Relaxed structures: R-3m KErS2(10-14) on Fd-3m Ge(110)

2 cells of KErS2(10-14) on 3 of Ge(110), with [1-210] along [1-10]; the film is strained by +0.5% and −1.3% in the plane and +0.5% along its normal. The learned potential PET-MAD placed the film on the substrate, for up to three pairs of terminations. DFT then relaxed up to 6 Å on each side of the interface, with the rest of the substrate held and the rest of the film rigid, and the same atoms of each slab alone.

The interface (14 Er, 66 Ge, 6 H, 14 K and 28 S atoms), relaxed in r2SCAN+rVV10:
128
Lattice="4.0008 0 0 0 16.974 0 0 0 56" pbc="T T F"
H 0.011 1.942 6.983
H 2.002 5.136 6.98
H 0.011 7.6 6.983
H 2.002 10.793 6.98
H 0.011 13.258 6.983
H 2.002 16.451 6.98
Ge 0.004 2.852 8.225
Ge 2.004 4.229 8.225
Ge 0.004 8.509 8.225
Ge 2.004 9.887 8.225
Ge 0.004 14.168 8.225
Ge 2.004 15.545 8.225
Ge 2.004 0.001 10.197
Ge 0.004 1.418 10.196
Ge 2.004 5.659 10.197
Ge 0.004 7.076 10.196
Ge 2.004 11.317 10.197
Ge 0.004 12.734 10.196
Ge 0.002 2.829 12.199
Ge 2.003 4.246 12.199
Ge 0.002 8.487 12.199
Ge 2.003 9.904 12.199
Ge 0.002 14.145 12.199
Ge 2.003 15.562 12.199
Ge 2 0 14.2
Ge 0 1.415 14.2
Ge 2 5.658 14.2
Ge 0 7.072 14.2
Ge 2 11.316 14.2
Ge 0 12.73 14.2
Ge 0 2.829 16.2
Ge 2 4.244 16.2
Ge 0 8.487 16.2
Ge 2 9.902 16.2
Ge 0 14.145 16.2
Ge 2 15.559 16.2
Ge 2 0 18.201
Ge 0 1.415 18.201
Ge 2 5.658 18.201
Ge 0 7.072 18.201
Ge 2 11.316 18.201
Ge 0 12.73 18.201
Ge 0 2.829 20.201
Ge 2 4.244 20.201
Ge 0 8.487 20.201
Ge 2 9.902 20.201
Ge 0 14.145 20.201
Ge 2 15.559 20.201
Ge 2 0 22.201
Ge 0 1.415 22.201
Ge 2 5.658 22.201
Ge 0 7.072 22.201
Ge 2 11.316 22.201
Ge 0 12.73 22.201
Ge 4 2.817 24.243
Ge 1.995 4.239 24.213
Ge 3.978 8.499 24.183
Ge 1.987 9.913 24.216
Ge 0.002 14.138 24.207
Ge 1.998 15.552 24.188
Ge 2.006 0.004 26.219
Ge 1.903 5.702 26.16
Ge 3.933 7.124 26.18
Ge 0.049 12.711 26.19
Ge 3.973 1.424 26.309
Ge 2.05 11.285 26.274
Ge 2.234 15.113 27.73
Ge 3.657 3.087 28.148
Ge 2.08 9.692 28.163
Ge 1.698 4.571 28.315
Ge 0.024 8.236 28.349
Ge 0.243 13.884 28.398
S 2.55 10.737 30.324
S 3.29 2.104 30.384
K 0.867 16.507 30.687
Er 0.636 12.462 31.022
Er 1.243 3.902 31.1
K 1.338 7.911 31.142
S 2.677 14.225 31.421
S 3.26 5.622 31.459
S 0.828 12.154 33.726
S 1.094 3.629 33.806
K 2.998 1.238 33.967
K 2.927 9.766 34.009
Er 3.073 5.494 34.079
Er 2.859 14.027 34.055
S 1.035 7.365 34.275
S 0.89 15.862 34.264
S 2.963 5.433 36.767
S 2.963 13.92 36.767
K 0.962 3.087 36.976
Er 0.962 7.331 36.976
K 0.962 11.574 36.976
Er 0.962 15.818 36.976
S 2.961 0.743 37.188
S 2.961 9.229 37.188
S 0.962 7.252 39.694
S 0.962 15.739 39.694
Er 2.962 0.662 39.903
K 2.962 4.906 39.903
Er 2.962 9.149 39.903
K 2.962 13.393 39.903
S 0.961 2.561 40.115
S 0.961 11.048 40.115
S 2.963 0.584 42.621
S 2.963 9.071 42.621
Er 0.962 2.481 42.83
K 0.962 6.724 42.83
Er 0.962 10.968 42.83
K 0.962 15.211 42.83
S 2.961 4.38 43.043
S 2.961 12.867 43.043
S 0.962 2.466 45.61
S 0.962 10.952 45.61
K 2.964 0.121 45.807
Er 2.962 4.307 45.807
K 2.964 8.608 45.807
Er 2.962 12.794 45.807
S 0.961 6.212 45.891
S 0.961 14.699 45.891
Er 0.961 6.318 48.536
Er 0.961 14.805 48.536
S 2.964 4.409 48.56
S 2.964 12.896 48.56
K 0.967 1.985 48.93
S 2.963 8.048 48.929
K 0.967 10.472 48.93
S 2.963 16.535 48.929

The strained slab of R-3m KErS2(10-14) alone (14 Er, 14 K and 28 S atoms), relaxed in r2SCAN+rVV10:
56
Lattice="4.0008 0 0 0 16.974 0 0 0 32" pbc="T T F"
S 2.933 1.903 7.037
K 0.933 7.922 7.012
S 2.933 10.39 7.036
K 0.933 16.409 7.014
S 2.933 5.484 7.417
S 2.933 13.971 7.417
Er 0.933 3.607 7.45
Er 0.932 12.094 7.451
S 0.932 3.701 10.045
S 0.932 12.188 10.045
K 2.933 1.276 10.138
Er 2.933 5.579 10.144
K 2.933 9.763 10.139
Er 2.933 14.066 10.144
S 0.932 7.395 10.337
S 0.932 15.882 10.337
S 2.933 5.485 12.869
S 2.933 13.972 12.869
K 0.932 3.139 13.078
Er 0.931 7.383 13.078
K 0.932 11.626 13.078
Er 0.931 15.87 13.078
S 2.931 0.794 13.29
S 2.931 9.281 13.29
S 0.932 7.304 15.796
S 0.932 15.791 15.796
Er 2.932 0.714 16.005
K 2.932 4.958 16.005
Er 2.932 9.201 16.005
K 2.932 13.445 16.005
S 0.93 2.613 16.217
S 0.93 11.1 16.217
S 2.933 0.635 18.723
S 2.933 9.123 18.723
Er 0.931 2.533 18.933
K 0.932 6.776 18.933
Er 0.931 11.02 18.933
K 0.932 15.263 18.933
S 2.931 4.431 19.145
S 2.931 12.918 19.145
S 0.932 2.517 21.712
S 0.932 11.004 21.712
K 2.934 0.173 21.909
Er 2.931 4.359 21.909
K 2.934 8.66 21.909
Er 2.931 12.846 21.909
S 0.931 6.264 21.993
S 0.931 14.751 21.993
Er 0.93 6.37 24.638
Er 0.93 14.857 24.638
S 2.934 4.461 24.662
S 2.934 12.948 24.662
K 0.936 2.037 25.032
S 2.933 8.1 25.031
K 0.936 10.524 25.032
S 2.933 16.587 25.031
